Relaxed structures from a DFT study of a free-standing 0.91 nm thick (111) film of Mo (Im-3m); 10 atomic layers

They can include metastable forms, forms that only their symmetry keeps from distorting, and reference structures, such as a clean host or a free molecule. Many lattices were held, and may come from another functional.

A film (10 Mo atoms), relaxed in PBEsol:
10
Lattice="4.4605 0 0 2.2303 3.8629 0 0 0 23.2" pbc="T T F"
Mo 0 0 7.832
Mo 4.461 2.575 8.532
Mo 2.23 1.288 9.219
Mo 0 0 10.261
Mo 4.461 2.575 11.1
Mo 2.23 1.288 12.1
Mo 0 0 12.939
Mo 4.461 2.575 13.981
Mo 2.23 1.288 14.668
Mo 0 0 15.368

A film (10 Mo atoms), relaxed in r2SCAN:
10
Lattice="4.4605 0 0 2.2303 3.8629 0 0 0 23.2" pbc="T T F"
Mo 0 0 7.77
Mo 4.461 2.575 8.48
Mo 2.23 1.288 9.191
Mo 0 0 10.23
Mo 4.461 2.575 11.084
Mo 2.23 1.288 12.116
Mo 0 0 12.97
Mo 4.461 2.575 14.009
Mo 2.23 1.288 14.72
Mo 0 0 15.43
